Relaxed structures from a DFT study of Si on S's site in free-standing monolayer 1T-SnS2

They can include metastable forms and reference structures, such as a clean host or a free molecule. Learned potentials proposed many of the starting structures, and made any amorphous part.

A slab (S71SiSn36, charge -2), relaxed in HSE06:
108
Lattice="21.9573 0 0 -10.9787 19.0156 0 0 0 19" pbc="T T F"
S 1.931 0.998 7.863
S 20.024 0.996 7.867
S 5.514 1.059 7.925
S 9.154 1.06 7.881
S 12.807 1.058 7.885
S 16.443 1.055 7.933
S 7.29 4.224 7.945
S 10.978 4.23 7.904
S 14.667 4.221 7.942
S 0 4.345 7.866
S -1.841 7.417 7.932
S 1.845 7.419 7.939
S 9.138 7.393 7.925
S 12.815 7.391 7.918
S 16.487 7.373 7.942
S -3.662 10.565 7.885
S 0.004 10.571 7.881
S 3.665 10.567 7.903
S 7.319 10.564 7.922
S 10.975 10.575 7.925
S 14.635 10.563 7.904
S -5.49 13.728 7.881
S -1.828 13.73 7.855
S 1.836 13.73 7.866
S 5.49 13.728 7.903
S 12.795 13.76 7.946
S -7.309 16.88 7.925
S -3.652 16.899 7.866
S 0.003 16.903 7.855
S 3.655 16.896 7.882
S 7.306 16.877 7.939
S 3.607 4.198 8.044
S 18.351 4.195 8.041
S 5.471 7.376 7.956
S 9.156 13.759 7.956
S 10.976 16.962 8.045
Sn 10.979 0.001 9.317
Sn -3.661 12.677 9.317
Sn 0 12.676 9.309
Sn 3.661 12.676 9.338
Sn -1.831 15.847 9.298
Sn 1.831 15.847 9.309
Sn -5.489 15.85 9.34
Sn -3.662 19.014 9.34
Sn 3.644 0.009 9.392
Sn 18.314 0.009 9.401
Sn 0.001 0.102 9.432
Sn -1.742 3.118 9.432
Sn 1.742 3.118 9.431
Sn 5.469 3.137 9.44
Sn 16.489 3.138 9.44
Sn 9.144 3.163 9.352
Sn 12.813 3.163 9.352
Sn -3.622 6.336 9.44
Sn 0 6.321 9.401
Sn 3.622 6.336 9.449
Sn 7.301 6.328 9.393
Sn 10.978 6.338 9.359
Sn 14.656 6.329 9.383
Sn -5.482 9.507 9.352
Sn -1.826 9.506 9.351
Sn 1.827 9.506 9.36
Sn 5.482 9.507 9.373
Sn 9.148 9.508 9.369
Sn 12.809 9.509 9.359
Sn -7.316 12.684 9.352
Sn 7.316 12.684 9.373
Sn 10.979 12.698 9.394
Sn 5.489 15.85 9.361
Sn -9.132 15.88 9.44
Sn 3.663 19.013 9.351
Sn 9.133 15.881 9.45
S 7.38 2.101 10.822
S 10.978 2.106 10.787
S 14.578 2.105 10.826
S 9.163 5.281 10.813
S 12.797 5.283 10.81
S 10.981 8.45 10.812
S -3.683 8.508 10.826
S -0.003 8.509 10.81
S 3.68 8.505 10.84
S 7.328 8.459 10.824
S 14.632 8.461 10.81
S -5.484 11.624 10.787
S -1.831 11.644 10.772
S 1.825 11.643 10.783
S 5.484 11.624 10.809
S 9.147 11.609 10.824
S 12.817 11.61 10.813
S -7.279 14.743 10.822
S 7.283 14.745 10.841
S -3.64 14.781 10.764
S -0.003 14.792 10.752
S 3.637 14.782 10.783
S -5.437 17.929 10.796
S -1.812 17.947 10.764
S 1.809 17.949 10.772
S 5.438 17.933 10.811
S 3.791 2.037 10.906
S 18.168 2.042 10.91
S 5.508 5.289 10.867
S 16.45 5.293 10.86
S -1.833 5.43 10.909
S 1.83 5.429 10.913
S 10.982 14.771 10.868
S -9.018 17.884 10.907
S 9.022 17.886 10.914
Si 0.002 2.112 11.145

A slab (S71SiSn36, charge -1, net moment 1 μB), relaxed in HSE06:
108
Lattice="21.9573 0 0 -10.9787 19.0156 0 0 0 19" pbc="T T F"
S 2.023 0.884 7.651
S 3.794 4.304 7.725
S -0.054 4.477 7.651
S 5.6 1.037 7.857
S 20.216 1.105 7.915
S 7.367 4.234 7.943
S 5.52 7.434 7.945
S 1.868 7.5 7.858
S 9.204 1.055 7.99
S -1.952 7.445 8.016
S 9.166 7.406 8.036
S -3.685 10.578 8.025
S -0.014 10.604 7.967
S 3.686 10.613 7.994
S -5.49 13.705 8.025
S -1.825 13.736 8.001
S 1.849 13.757 8.023
S -7.337 16.772 8.017
S -3.632 16.87 7.966
S 0.03 16.906 8.022
S 12.842 1.066 8.1
S 11.003 4.232 8.057
S 12.803 7.395 8.096
S 16.435 7.394 8.108
S 7.335 10.583 8.061
S 10.974 10.561 8.099
S 14.618 10.554 8.064
S 12.79 13.706 8.11
S 5.515 13.757 8.104
S 3.694 16.922 8.099
S 16.422 1.151 8.188
S 14.65 4.238 8.165
S 9.166 13.737 8.169
S 7.378 16.816 8.19
S 18.342 4.212 8.364
S 10.989 16.951 8.368
Sn 1.858 3.184 8.844
Sn 3.671 0.022 9.225
Si -0.325 1.929 9.239
Sn 0.025 6.336 9.224
Sn 5.48 3.149 9.307
Sn 3.637 6.34 9.308
Sn 7.337 -0.002 9.382
Sn 7.298 6.327 9.422
Sn -1.823 9.528 9.445
Sn 1.837 9.523 9.384
Sn 0.011 12.688 9.442
Sn -5.468 15.842 9.445
Sn -1.815 15.85 9.44
Sn 10.988 0.001 9.488
Sn 9.134 3.163 9.452
Sn 10.955 6.333 9.521
Sn -5.502 9.533 9.509
Sn 5.476 9.498 9.456
Sn 9.132 9.491 9.523
Sn 12.792 9.499 9.543
Sn -7.304 12.655 9.51
Sn -3.652 12.682 9.465
Sn 3.665 12.685 9.492
Sn 1.845 15.855 9.495
Sn 14.654 0.001 9.589
Sn 18.355 0.033 9.593
Sn 12.779 3.168 9.559
Sn -3.709 6.432 9.605
Sn 14.606 6.354 9.592
Sn 10.976 12.642 9.596
Sn 7.304 12.652 9.564
Sn -9.093 15.758 9.607
Sn 5.498 15.859 9.591
Sn 16.389 3.188 9.712
Sn 9.127 15.77 9.715
Sn 19.838 3.425 10.2
Sn 11.055 18.641 10.202
S 3.566 2.139 10.621
S 1.805 5.187 10.621
S 7.269 2.116 10.836
S 5.432 5.249 10.783
S 0.036 8.42 10.795
S 3.637 8.405 10.838
S -5.497 18.006 10.795
S 9.098 5.27 10.914
S 7.283 8.412 10.917
S -1.812 11.629 10.905
S 1.82 11.6 10.891
S -3.643 14.801 10.904
S -0.007 14.786 10.912
S -1.851 17.961 10.889
S 10.919 2.114 10.955
S 12.749 5.29 11.009
S 10.952 8.436 10.982
S 14.624 8.487 10.997
S -3.679 8.551 10.981
S -5.473 11.63 10.953
S 5.46 11.567 10.959
S 9.126 11.565 11.013
S 12.832 11.591 10.999
S -7.242 14.724 10.982
S 3.636 14.769 10.975
S 1.8 17.95 10.973
S 14.532 2.119 11.079
S 16.414 5.361 11.089
S -1.789 5.637 11.125
S 7.271 14.695 11.082
S 11.021 14.704 11.093
S -8.82 17.818 11.127
S 5.432 17.927 11.056
S 18.077 2.18 11.348
S 9.096 17.737 11.349

A slab (S71SiSn36, charge +2), relaxed in rev-vdW-DF2:
108
Lattice="22.0974 0 0 -11.0487 19.1369 0 0 0 19" pbc="T T F"
S 2.291 1.199 7.259
S 11.05 16.501 7.273
S -7.219 16.914 7.661
S 5.737 1.104 7.839
S 12.934 13.62 7.834
Sn -10.509 18.786 7.817
S 9.129 13.669 7.899
S 3.596 4.261 8.047
S 11.038 10.541 8.042
S -5.455 13.742 8.004
S -3.55 16.991 7.995
S 9.331 1.062 8.109
S 20.732 1.091 8.133
S 7.384 4.266 8.068
S 9.199 7.407 8.131
S 7.318 10.585 8.133
S 14.76 10.556 8.116
S 11.088 4.237 8.199
S 5.478 7.416 8.157
S 12.906 7.398 8.202
S 1.798 7.452 8.241
S -3.66 10.596 8.22
S 3.676 10.645 8.225
S -1.774 13.8 8.165
S 5.534 13.892 8.238
S 0.115 17.018 8.219
S 13.015 1.063 8.325
S -0.231 4.331 8.333
S 16.58 7.407 8.323
S 0.004 10.624 8.255
S 1.89 13.85 8.258
S 14.783 4.226 8.395
S -1.903 7.426 8.369
S 3.802 17.087 8.392
S 7.477 17.34 8.506
S 18.412 4.218 8.612
S 16.775 1.069 8.655
Sn -9.112 15.844 9.035
Sn -7.239 19.126 9.041
Sn 9.185 15.744 9.235
Sn 1.735 3.134 9.447
Sn 5.505 3.173 9.449
Sn 11.056 12.695 9.403
Sn -5.454 15.918 9.365
Sn -7.337 12.734 9.485
Sn -3.629 19.124 9.474
Sn 9.187 3.178 9.607
Sn 7.339 6.353 9.607
Sn 9.187 9.53 9.588
Sn 12.874 9.564 9.61
Sn 7.328 12.681 9.615
Sn -3.654 12.757 9.621
Sn -1.797 15.94 9.613
Sn 11.073 0.001 9.703
Sn 3.645 6.333 9.652
Sn 11.019 6.372 9.666
Sn 5.498 9.518 9.667
Sn -5.54 9.602 9.711
Sn 1.848 9.571 9.733
Sn 3.691 12.75 9.732
Sn 0.023 12.76 9.717
Sn 12.846 3.202 9.789
Sn 0.013 6.402 9.787
Sn 14.685 6.422 9.8
Sn -1.835 9.593 9.771
Sn 1.877 15.945 9.781
Sn 5.567 15.938 9.845
Sn 14.728 0.022 9.942
Sn -3.744 6.49 9.928
Sn 16.475 3.281 10.073
S -9.49 18.236 10.076
Si -0.528 1.376 10.156
Sn 20.067 3.463 10.326
Sn 18.31 0.109 10.433
S 3.614 1.925 10.745
S 11.089 15.089 10.673
S -7.452 14.994 10.78
S -5.646 18.063 10.767
S 7.284 2.079 10.99
S 9.264 11.737 11.006
S 12.852 11.799 10.986
S -3.734 14.926 11.021
S 1.833 5.145 11.134
S 5.491 5.215 11.053
S 9.155 5.292 11.111
S 7.367 8.482 11.111
S 11.019 8.539 11.106
S -5.574 11.792 11.098
S 7.555 14.87 11.062
S -1.899 18.067 11.083
S 10.963 2.12 11.185
S 12.815 5.353 11.238
S 3.685 8.446 11.176
S 14.664 8.608 11.196
S -1.854 11.745 11.195
S 1.857 11.698 11.218
S 5.557 11.668 11.167
S -0.015 14.892 11.192
S 0.025 8.526 11.255
S -3.732 8.643 11.303
S 3.722 14.853 11.269
S 1.802 18.056 11.296
S 9.592 18.89 11.285
S 14.595 2.148 11.412
S 16.474 5.477 11.421
S -1.858 5.577 11.537
S 5.478 17.96 11.558
S 18.145 2.3 11.741

A slab (S71SiSn36, charge +1, net moment 1 μB), relaxed in rev-vdW-DF2:
108
Lattice="22.0974 0 0 -11.0487 19.1369 0 0 0 19" pbc="T T F"
S 2.328 1.21 7.326
S 11.142 16.478 7.304
S -7.212 16.913 7.76
Sn -10.447 18.747 7.833
S 5.743 1.098 7.928
S 12.956 13.591 7.934
S 20.767 1.038 8.13
S 3.615 4.27 8.109
S -5.446 13.724 8.09
S 9.146 13.76 8.106
S -3.553 16.988 8.088
S 9.314 1.062 8.194
S 7.382 4.276 8.151
S 5.485 7.433 8.24
S 9.197 7.43 8.229
S 14.77 10.547 8.202
S 7.334 10.625 8.247
S 11.029 10.572 8.162
S -1.774 13.793 8.246
S -0.222 4.327 8.35
S 11.072 4.25 8.279
S 12.895 7.411 8.286
S 1.805 7.453 8.302
S -3.657 10.586 8.295
S 0.008 10.618 8.328
S 3.677 10.649 8.308
S 1.882 13.839 8.336
S 5.533 13.887 8.33
S 0.087 17.015 8.297
S 12.975 1.069 8.383
S 14.749 4.247 8.44
S -1.897 7.421 8.418
S 16.576 7.403 8.381
S 3.753 17.073 8.45
S 7.308 17.323 8.495
S 16.685 1.1 8.628
S 18.406 4.223 8.613
Sn -9.118 15.816 9.136
Sn -7.23 19.117 9.138
Sn 1.736 3.108 9.473
Sn 5.503 3.176 9.527
Sn 11.057 12.729 9.546
Sn -5.456 15.909 9.456
Sn 9.234 15.907 9.496
Sn -7.333 12.723 9.577
Sn -3.634 19.123 9.569
Sn 9.181 3.184 9.691
Sn 3.647 6.335 9.718
Sn 7.338 6.367 9.693
Sn 9.19 9.558 9.701
Sn 12.874 9.571 9.705
Sn -3.653 12.748 9.699
Sn 7.365 12.742 9.736
Sn -1.802 15.935 9.697
Sn 11.06 0.001 9.781
Sn 0.014 6.383 9.831
Sn 11.014 6.384 9.753
Sn 5.512 9.544 9.756
Sn -5.536 9.587 9.786
Sn -1.832 9.578 9.837
Sn 1.853 9.567 9.805
Sn 0.026 12.754 9.794
Sn 3.7 12.758 9.815
Sn 12.838 3.205 9.854
Sn 14.683 6.415 9.865
Sn 1.867 15.946 9.852
Sn 5.556 15.949 9.906
Sn 14.706 0.023 9.979
Sn 18.357 6.464 9.964
Sn 16.469 3.26 10.08
S -9.503 18.258 10.14
Si -0.52 1.314 10.162
Sn 18.28 0.064 10.324
Sn 20.076 3.422 10.297
S 3.619 1.93 10.819
S -7.416 14.982 10.873
S 11.244 14.977 10.863
S -5.637 18.067 10.868
S 7.28 2.086 11.075
S 5.486 5.219 11.128
S 9.265 11.733 11.143
S 12.879 11.768 11.09
S -3.72 14.914 11.107
S 1.827 5.133 11.174
S 9.15 5.298 11.196
S 3.684 8.444 11.248
S 7.365 8.482 11.207
S 11.021 8.532 11.205
S -5.558 11.771 11.18
S 7.498 14.9 11.212
S -1.903 18.067 11.171
S 10.958 2.126 11.261
S 12.813 5.351 11.31
S 0.026 8.503 11.314
S 14.68 8.582 11.274
S -1.849 11.729 11.268
S 1.856 11.691 11.294
S 5.56 11.684 11.257
S -0.019 14.887 11.27
S 3.709 14.862 11.344
S 9.558 18.835 11.269
S -3.723 8.608 11.361
S 1.788 18.07 11.362
S 14.587 2.149 11.453
S 16.484 5.444 11.455
S -1.856 5.523 11.551
S 5.455 18.003 11.575
S 18.165 2.244 11.696

A slab (S71SiSn36), relaxed in r2SCAN+rVV10:
108
Lattice="21.931 0 0 -10.9655 18.9928 0 0 0 19" pbc="T T F"
S 1.923 0.386 7.516
S 20.282 1.122 7.895
S 3.625 4.293 7.92
S -0.129 4.697 7.872
S 5.498 1.002 8.002
S 9.152 1.048 8.116
S 7.279 4.226 8.074
S 5.469 7.436 8.128
S 1.814 7.551 8.131
S 12.828 1.067 8.174
S 16.531 1.081 8.227
S 10.962 4.23 8.163
S 14.65 4.241 8.233
S 9.123 7.394 8.194
S -1.948 7.579 8.2
S -0.027 10.641 8.228
S 3.675 10.635 8.222
S -1.839 13.739 8.245
S 1.85 13.76 8.234
S -3.658 16.836 8.177
S 0.022 16.892 8.189
S 3.708 16.903 8.231
S 12.784 7.39 8.25
S 16.424 7.41 8.273
S 10.952 10.543 8.31
S 14.598 10.544 8.297
S -3.696 10.623 8.268
S 7.309 10.566 8.262
S -5.499 13.691 8.289
S 5.533 13.762 8.291
S -7.33 16.69 8.261
S 18.35 4.253 8.352
S 9.154 13.694 8.379
S 12.765 13.657 8.365
S 7.437 16.903 8.377
Si 0.349 1.287 8.567
S 10.96 16.839 8.601
Sn 1.631 3.453 9.17
Sn 5.386 3.133 9.446
Sn -7.314 18.946 9.421
Sn 3.601 6.378 9.517
Sn 10.974 0.019 9.624
Sn 9.095 3.158 9.573
Sn 12.79 3.173 9.645
Sn 7.258 6.305 9.586
Sn -0.086 6.499 9.555
Sn -3.661 18.989 9.556
Sn 14.651 0.034 9.666
Sn 18.313 0.06 9.748
Sn 16.487 3.2 9.722
Sn 10.936 6.31 9.665
Sn 14.612 6.327 9.729
Sn -3.671 6.4 9.745
Sn 5.457 9.497 9.677
Sn 9.109 9.455 9.726
Sn -1.863 9.582 9.721
Sn 1.823 9.578 9.66
Sn -3.663 12.685 9.746
Sn 0.003 12.713 9.701
Sn 3.663 12.708 9.717
Sn -5.46 15.805 9.726
Sn -1.817 15.854 9.667
Sn 1.845 15.867 9.682
Sn 12.775 9.458 9.761
Sn 16.435 9.51 9.751
Sn 7.296 12.627 9.782
Sn 10.956 12.588 9.85
Sn 14.634 12.61 9.791
Sn 5.499 15.864 9.753
Sn -1.697 3.324 9.879
Sn 9.13 15.714 9.924
Sn 12.84 15.678 9.884
Sn 11.047 18.604 10.429
S 3.431 2.07 10.731
S 1.745 5.224 10.926
S 7.208 2.122 10.978
S 5.368 5.214 10.962
S -5.505 18.006 11.031
S 10.917 2.12 11.073
S 14.604 2.128 11.128
S 9.063 5.237 11.069
S 12.748 5.254 11.144
S 3.628 8.41 11.096
S 7.252 8.373 11.126
S 0.02 8.515 11.12
S -1.842 17.984 11.082
S 1.834 17.98 11.12
S 18.223 2.077 11.222
S 16.431 5.296 11.207
S -1.819 5.577 11.22
S 10.92 8.381 11.185
S 14.598 8.422 11.213
S -3.689 8.518 11.212
S -5.475 11.604 11.242
S 5.451 11.583 11.196
S -1.817 11.666 11.2
S 1.836 11.656 11.166
S -3.631 14.812 11.189
S 0.01 14.826 11.153
S 3.654 14.81 11.185
S 5.499 17.976 11.177
S 9.096 11.531 11.255
S 12.796 11.539 11.268
S -7.246 14.689 11.281
S 7.265 14.728 11.293
S 10.98 14.667 11.377
S -8.829 17.777 11.379
S 8.996 17.88 11.484

A slab (S71SiSn36), relaxed in rev-vdW-DF2:
108
Lattice="22.0974 0 0 -11.0487 19.1369 0 0 0 19" pbc="T T F"
S 11.343 16.449 7.271
S 2.32 1.199 7.459
S -7.17 16.906 7.881
Sn -10.433 18.693 7.941
S 12.997 13.554 8.014
S 5.733 1.084 8.054
S 3.619 4.258 8.211
S -5.417 13.71 8.174
S -3.541 16.986 8.204
S 20.757 0.955 8.259
S 9.301 1.058 8.309
S 7.373 4.27 8.259
S 5.491 7.435 8.335
S 9.192 7.435 8.325
S 14.794 10.534 8.266
S 11.032 10.58 8.258
S -1.755 13.795 8.337
S 9.182 13.811 8.267
S 11.057 4.25 8.373
S -0.203 4.321 8.395
S 12.888 7.411 8.358
S 16.578 7.401 8.429
S 1.819 7.452 8.374
S -3.636 10.581 8.36
S 0.026 10.621 8.401
S 7.348 10.649 8.353
S 3.687 10.656 8.394
S 1.891 13.841 8.432
S 5.541 13.898 8.429
S 0.077 17.018 8.406
S 12.951 1.069 8.481
S 14.723 4.258 8.504
S -1.883 7.421 8.466
S 18.398 4.235 8.642
S 3.721 17.069 8.558
S 7.176 17.369 8.572
S 16.634 1.13 8.692
Sn -9.102 15.773 9.226
Sn -7.238 19.09 9.273
Sn 1.72 3.076 9.556
Sn 5.494 3.166 9.638
Sn -5.439 15.895 9.562
Sn -7.316 12.706 9.658
Sn 11.069 12.744 9.656
Sn 9.32 16.054 9.712
Sn -3.641 19.117 9.693
Sn 9.172 3.185 9.797
Sn 3.648 6.331 9.805
Sn 7.337 6.373 9.789
Sn 11.01 6.39 9.84
Sn -5.524 9.576 9.843
Sn 5.529 9.565 9.846
Sn 9.196 9.578 9.801
Sn 12.884 9.568 9.777
Sn -3.636 12.739 9.774
Sn 7.409 12.8 9.843
Sn -1.792 15.93 9.805
Sn 11.055 0.001 9.893
Sn 12.831 3.208 9.943
Sn 0.018 6.374 9.882
Sn 14.684 6.413 9.924
Sn -1.817 9.571 9.895
Sn 1.868 9.569 9.881
Sn 0.045 12.752 9.878
Sn 3.727 12.773 9.907
Sn 18.359 6.455 10.001
Sn 1.874 15.952 9.959
Sn 5.575 15.968 10.008
Sn 14.7 0.026 10.073
Sn 16.458 3.257 10.13
Si -0.529 1.306 10.28
Sn 20.07 3.417 10.316
S -9.515 18.222 10.252
Sn 18.264 0.057 10.363
S 3.608 1.925 10.931
S 11.409 14.859 11.015
S -7.364 14.959 10.963
S -5.625 18.06 10.996
S 7.275 2.09 11.188
S 1.816 5.132 11.246
S 5.481 5.22 11.227
S 12.916 11.717 11.17
S -3.691 14.893 11.207
S 9.148 5.303 11.292
S 3.689 8.443 11.328
S 7.368 8.479 11.301
S 11.029 8.524 11.29
S 14.701 8.561 11.336
S -5.532 11.747 11.253
S -1.833 11.714 11.34
S 5.576 11.691 11.345
S 9.281 11.721 11.258
S 7.468 14.904 11.346
S -1.903 18.065 11.287
S 10.95 2.135 11.362
S 12.815 5.359 11.387
S 0.033 8.492 11.373
S -3.711 8.591 11.41
S 1.869 11.687 11.376
S -0.009 14.879 11.37
S 3.714 14.868 11.443
S 14.573 2.166 11.536
S 16.489 5.444 11.502
S 1.778 18.084 11.471
S 9.52 18.949 11.482
S -1.856 5.516 11.586
S 18.161 2.257 11.729
S 5.437 18.042 11.673

A slab (S71SiSn36, charge -1, net moment 1 μB), relaxed in rev-vdW-DF2:
108
Lattice="22.0974 0 0 -11.0487 19.1369 0 0 0 19" pbc="T T F"
S 1.908 1.024 8.008
S 20.188 1.025 8.011
S 5.542 1.063 8.009
S 9.211 1.062 7.972
S 12.888 1.062 7.974
S 16.556 1.064 8.013
S 0 4.33 8.011
S 7.355 4.251 8.002
S 11.05 4.254 7.978
S 14.744 4.252 8.006
S 5.518 7.431 8
S 9.204 7.439 7.982
S 12.895 7.439 7.985
S 16.58 7.431 8.005
S -1.851 7.456 8.011
S 1.85 7.456 8.008
S -3.683 10.635 7.971
S -0.001 10.636 7.967
S 3.683 10.635 7.968
S 7.368 10.631 7.973
S 11.05 10.636 7.982
S 14.731 10.63 7.976
S -5.521 13.819 7.97
S -1.842 13.821 7.956
S 1.841 13.822 7.955
S 5.521 13.82 7.969
S 9.213 13.832 8
S 12.885 13.832 8.001
S -7.357 16.996 8.008
S -3.678 17.009 7.968
S 0 17.011 7.957
S 3.678 17.01 7.969
S 7.357 16.997 8.009
S 3.668 4.244 8.07
S 18.43 4.243 8.075
S 11.049 17.028 8.07
Sn 11.049 0 9.449
Sn -3.682 12.758 9.446
Sn 0 12.758 9.438
Sn 3.682 12.758 9.444
Sn -1.841 15.947 9.439
Sn 1.841 15.947 9.439
Sn 3.681 0.001 9.51
Sn 18.416 0.001 9.514
Sn 1.866 3.205 9.548
Sn 5.54 3.172 9.524
Sn 9.212 3.185 9.464
Sn 12.886 3.185 9.466
Sn 16.558 3.171 9.53
Sn -3.675 6.401 9.528
Sn 0 6.377 9.513
Sn 3.675 6.402 9.524
Sn 7.362 6.377 9.482
Sn 11.049 6.38 9.465
Sn 14.735 6.377 9.486
Sn -5.522 9.575 9.464
Sn -1.84 9.573 9.466
Sn 1.841 9.573 9.464
Sn 5.523 9.575 9.459
Sn 9.208 9.568 9.461
Sn 12.89 9.568 9.464
Sn -7.36 12.757 9.462
Sn 7.36 12.757 9.459
Sn 11.049 12.762 9.481
Sn -9.184 15.943 9.524
Sn -5.52 15.946 9.465
Sn 5.52 15.946 9.465
Sn 9.184 15.943 9.524
Sn -3.68 19.134 9.467
Sn 3.68 19.134 9.469
Sn 11.049 19.11 9.546
Sn 20.231 3.204 9.553
S 11.048 2.122 10.944
S 7.372 8.515 10.948
S 11.048 8.506 10.946
S -5.521 11.697 10.942
S -1.841 11.711 10.934
S 1.842 11.711 10.932
S 5.521 11.696 10.938
S 9.202 11.684 10.947
S 12.894 11.685 10.949
S -3.669 14.877 10.934
S 0 14.884 10.922
S 3.669 14.876 10.933
S -1.828 18.065 10.935
S 1.828 18.065 10.936
Si 0.001 2.125 11.045
S 3.805 2.09 11.031
S 7.42 2.124 10.968
S 14.677 2.124 10.972
S 18.292 2.089 11.036
S 5.545 5.328 10.984
S 9.218 5.318 10.951
S 12.878 5.318 10.953
S 16.553 5.328 10.989
S -1.87 5.441 11.035
S 1.872 5.44 11.032
S 0.001 8.547 10.959
S 14.725 8.515 10.952
S -3.708 8.555 10.97
S 3.709 8.554 10.965
S -7.337 14.838 10.967
S 7.337 14.838 10.966
S 11.049 14.86 10.983
S -9.115 17.986 11.031
S 9.116 17.986 11.032
S -5.489 18.053 10.959
S 5.489 18.052 10.961

A slab (S71SiSn36, charge -2), relaxed in rev-vdW-DF2:
108
Lattice="22.0974 0 0 -11.0487 19.1369 0 0 0 19" pbc="T T F"
S 1.95 1 7.835
S 20.148 1 7.833
S 0 4.376 7.833
S 5.554 1.064 7.935
S 9.213 1.064 7.913
S 12.884 1.064 7.912
S 16.544 1.065 7.932
S 11.049 4.255 7.931
S 9.202 7.438 7.94
S 12.896 7.438 7.941
S -1.858 7.466 7.929
S 1.858 7.466 7.928
S -3.687 10.637 7.909
S 0 10.642 7.892
S 3.687 10.636 7.906
S 7.369 10.63 7.927
S 11.049 10.639 7.941
S 14.729 10.631 7.929
S -5.522 13.816 7.912
S -1.843 13.821 7.887
S 1.843 13.821 7.885
S 5.523 13.816 7.908
S -7.352 16.984 7.935
S -3.674 17.006 7.899
S 0 17.013 7.889
S 3.674 17.006 7.896
S 7.353 16.984 7.932
S 3.642 4.227 8.021
S 18.455 4.228 8.02
S 7.344 4.25 7.956
S 14.753 4.251 7.956
S 5.513 7.423 7.953
S 16.585 7.424 7.954
S 9.218 13.841 7.955
S 12.881 13.841 7.957
S 11.05 17.057 8.022
Sn 3.665 0.01 9.419
Sn 7.361 -0.002 9.403
Sn 11.049 0.001 9.386
Sn 14.737 -0.002 9.4
Sn 18.433 0.01 9.416
Sn 0 0.094 9.421
Sn -1.759 3.142 9.421
Sn 1.76 3.142 9.423
Sn 9.202 3.183 9.412
Sn 12.895 3.183 9.412
Sn 0 6.358 9.412
Sn 7.349 6.369 9.436
Sn 11.049 6.378 9.418
Sn 14.749 6.369 9.436
Sn -5.516 9.567 9.409
Sn -1.838 9.565 9.395
Sn 1.838 9.565 9.394
Sn 5.517 9.567 9.407
Sn 9.207 9.569 9.416
Sn 12.891 9.569 9.418
Sn -7.363 12.765 9.412
Sn -3.684 12.757 9.384
Sn 0 12.755 9.365
Sn 3.684 12.757 9.38
Sn 7.363 12.765 9.409
Sn 11.049 12.778 9.437
Sn -1.844 15.949 9.369
Sn 1.844 15.949 9.367
Sn -5.525 15.952 9.402
Sn 5.526 15.952 9.398
Sn 5.503 3.16 9.473
Sn 16.595 3.16 9.472
Sn -3.646 6.375 9.47
Sn 3.647 6.374 9.469
Sn -9.193 15.981 9.475
Sn 9.193 15.981 9.473
S 0.001 14.883 10.849
S 7.414 2.124 10.909
S 11.049 2.121 10.886
S 14.684 2.123 10.907
S 5.533 5.322 10.933
S 9.216 5.317 10.902
S 12.881 5.316 10.902
S 16.565 5.321 10.933
S -3.703 8.548 10.904
S 0.001 8.545 10.875
S 3.704 8.549 10.903
S 7.37 8.514 10.899
S 11.049 8.505 10.901
S 14.727 8.513 10.901
S -5.519 11.697 10.884
S -1.84 11.711 10.863
S 1.841 11.711 10.861
S 5.519 11.697 10.881
S 9.202 11.686 10.9
S 12.895 11.686 10.902
S -7.339 14.844 10.909
S 7.339 14.844 10.906
S -3.667 14.875 10.867
S 3.668 14.875 10.863
S 11.048 14.873 10.935
S -5.49 18.054 10.882
S -1.826 18.064 10.868
S 1.828 18.064 10.866
S 5.49 18.053 10.879
S 3.795 2.057 10.962
S 18.303 2.057 10.96
S -1.836 5.448 10.958
S 1.837 5.449 10.959
S -9.091 18.012 10.963
S 9.091 18.012 10.961
Si -0.001 2.125 11.167
